Relaxed structures: ScOBr on PbBi2Te4

In the stack, the two sheets are strained by up to about 3% to share a cell.

The stack (Bi20Br24O24Pb10Sc24Te40), relaxed in r2SCAN+rVV10:
142
Lattice="11.7832 0 0 -4.4826 14.3621 0 0 0 34.8067" pbc="T T F"
Te 9.288 0.528 6.987
Te 1.769 1.963 6.986
Te 6.034 3.4 6.987
Te -1.484 4.835 6.987
Te 2.781 6.272 6.987
Te 7.047 7.709 6.986
Te -0.472 9.144 6.986
Te 3.793 10.581 6.987
Te -3.725 12.016 6.987
Te 0.54 13.453 6.987
Bi 6.771 0.968 8.666
Bi -0.747 2.406 8.667
Bi 3.519 3.84 8.667
Bi 7.783 5.277 8.666
Bi 0.266 6.714 8.666
Bi 4.531 8.149 8.666
Bi -2.988 9.588 8.667
Bi 1.277 11.022 8.667
Bi 5.541 12.459 8.667
Bi -1.976 13.895 8.667
Te 0.002 0.006 10.705
Te 4.266 1.442 10.704
Te 8.532 2.879 10.705
Te 1.012 4.315 10.705
Te 5.278 5.752 10.705
Te -2.24 7.187 10.707
Te 2.025 8.623 10.706
Te 6.292 10.059 10.705
Te -1.228 11.495 10.705
Te 3.038 12.932 10.705
Pb 9.276 0.478 12.666
Pb 1.759 1.916 12.666
Pb 6.024 3.35 12.667
Pb -1.495 4.786 12.665
Pb 2.771 6.222 12.666
Pb 7.035 7.658 12.664
Pb -0.482 9.096 12.663
Pb 3.783 10.532 12.666
Pb -3.736 11.969 12.665
Pb 0.53 13.405 12.667
Te 6.771 0.952 14.621
Te 11.032 2.384 14.63
Te 3.512 3.823 14.625
Te 7.777 5.253 14.628
Te 0.261 6.692 14.629
Te 4.528 8.128 14.625
Te 8.793 9.564 14.628
Te 1.278 11.004 14.621
Te 5.544 12.438 14.625
Te -1.978 13.879 14.624
Bi -1.229 11.479 16.648
Bi 4.268 1.43 16.665
Bi 8.528 2.859 16.679
Bi 1.009 4.296 16.669
Bi 5.276 5.731 16.675
Bi 9.533 7.16 16.66
Bi 2.024 8.605 16.657
Bi 6.285 10.036 16.661
Bi 3.041 12.919 16.661
Bi 7.3 14.351 16.666
Te 1.759 1.862 18.349
Te 2.75 6.182 18.348
Te -0.502 9.043 18.318
Te 3.769 10.493 18.341
Te 8.044 11.906 18.329
Te 0.53 13.363 18.332
Te 9.274 0.425 18.359
Te 6.013 3.305 18.367
Te 10.273 4.73 18.358
Te 7.017 7.606 18.354
Br 0.219 1.967 21.999
Br 4.166 1.959 21.991
Br 8.093 1.968 21.991
Br 4.049 5.55 22
Br 0.115 5.562 21.996
Br 7.957 5.556 21.987
Br -0.021 9.149 22.022
Br 3.894 9.135 21.999
Br 7.828 9.158 21.993
Br -0.195 12.726 22.013
Br 3.746 12.735 21.988
Br 7.668 12.749 22.012
Sc 0.309 0.174 23.974
Sc 4.238 0.171 23.97
Sc 8.165 0.172 23.963
Sc 0.172 3.763 23.967
Sc 4.1 3.76 23.967
Sc 8.027 3.762 23.964
Sc 0.034 7.351 23.975
Sc 3.961 7.35 23.97
Sc 7.889 7.353 23.963
Sc -0.106 10.942 23.982
Sc 3.822 10.942 23.965
Sc 7.749 10.944 23.971
O 2.274 0.172 24.633
O 6.203 0.171 24.63
O 10.128 0.172 24.631
O 2.136 3.761 24.63
O 6.064 3.761 24.629
O 9.99 3.763 24.629
O -1.932 7.352 24.631
O 1.998 7.35 24.634
O 5.926 7.352 24.63
O -2.071 10.942 24.635
O 1.86 10.942 24.633
O 5.785 10.943 24.631
O 0.241 1.969 25.17
O 4.17 1.966 25.168
O 8.096 1.966 25.165
O 0.102 5.556 25.171
O 4.03 5.554 25.169
O 7.958 5.558 25.164
O -0.037 9.145 25.18
O 3.892 9.147 25.168
O 7.818 9.146 25.167
O -0.174 12.74 25.175
O 3.753 12.738 25.165
O 7.679 12.739 25.174
Sc 2.206 1.968 25.833
Sc 6.133 1.967 25.831
Sc 10.059 1.967 25.83
Sc 2.066 5.556 25.833
Sc 5.995 5.557 25.829
Sc 9.92 5.557 25.832
Sc -2.003 9.146 25.835
Sc 1.929 9.147 25.833
Sc 5.855 9.147 25.832
Sc -2.139 12.739 25.834
Sc 1.791 12.74 25.833
Sc 5.715 12.738 25.832
Br 2.274 0.171 27.801
Br 6.202 0.171 27.799
Br 10.129 0.171 27.799
Br 2.135 3.76 27.8
Br 6.063 3.761 27.798
Br 9.99 3.76 27.799
Br -1.932 7.35 27.8
Br 1.997 7.351 27.801
Br 5.924 7.35 27.799
Br -2.07 10.942 27.801
Br 1.858 10.942 27.8
Br 5.785 10.941 27.799
